Relaxed point defects in NbN (P-6m2)

Each is one defect in a periodic cell, named by the atoms that it adds and removes. Nearby atoms may have rearranged, and its site needn't be the most stable one. Unless it was free, the lattice is the bulk crystal's, which may come from another functional.

Te in place of one N atom (N31Nb32Te), relaxed in r2SCAN:
64
Lattice="-1.4764 7.6718 -5.753 7.3822 2.5573 -5.753 1.4764 -7.6718 -5.753" pbc="T T T"
Nb 7.386 2.368 -14.264
N 7.369 -0.823 -12.97
N 2.995 1.696 -12.983
N 4.414 -0.843 -12.94
N 5.882 1.683 -12.919
N 4.397 4.259 -12.919
N 5.893 6.849 -12.919
Nb 7.213 -2.459 -11.622
Nb 2.945 0.004 -11.509
Nb 5.878 0.024 -11.501
Nb 4.457 2.564 -11.501
Nb 5.916 5.108 -11.485
N 5.852 -3.378 -10.068
N 1.475 -0.909 -10.068
N 4.393 -0.832 -10.068
N 7.328 -0.822 -10.068
Te -0.002 1.706 -10.068
N 3.001 1.734 -10.068
N 5.907 1.712 -10.068
N 1.524 4.288 -10.068
N 4.443 4.271 -10.068
N 2.949 6.822 -10.068
N 5.905 6.803 -10.068
N 4.431 9.323 -10.068
Nb 5.916 5.108 -8.65
Nb 5.913 -5.112 -8.636
Nb 1.484 -2.585 -8.634
Nb 4.394 -2.546 -8.635
Nb 2.945 0.004 -8.627
Nb 5.878 0.024 -8.635
Nb 4.457 2.564 -8.634
Nb 2.965 5.14 -8.632
Nb 4.414 7.649 -8.632
Nb 7.213 -2.459 -8.514
Nb 1.643 2.648 -8.511
N 2.96 -3.379 -7.216
N 1.505 -0.885 -7.153
N 4.414 -0.843 -7.195
N 2.995 1.696 -7.153
N 5.882 1.683 -7.216
N 1.483 4.293 -7.166
N 4.397 4.259 -7.217
N 0.028 6.787 -7.23
N 0.007 1.701 -7.121
Nb 3.119 -5.023 -5.871
Nb 7.386 2.368 -5.871
Nb 4.442 -2.532 -5.75
Nb 5.89 -0.023 -5.75
Nb 1.477 -2.565 -5.746
Nb 0.01 0.001 -5.731
Nb 2.959 -0.003 -5.745
Nb 1.48 2.548 -5.731
Nb 4.436 2.56 -5.746
Nb 0.008 5.087 -5.748
Nb 2.918 5.126 -5.748
N 1.489 -0.867 -4.315
N 0.011 1.699 -4.315
N 2.972 1.701 -4.315
N 1.471 4.257 -4.315
Nb 1.477 -2.565 -2.883
Nb 0.01 0.001 -2.899
Nb 2.959 -0.003 -2.885
Nb 1.48 2.548 -2.899
N 0.007 1.701 -1.508
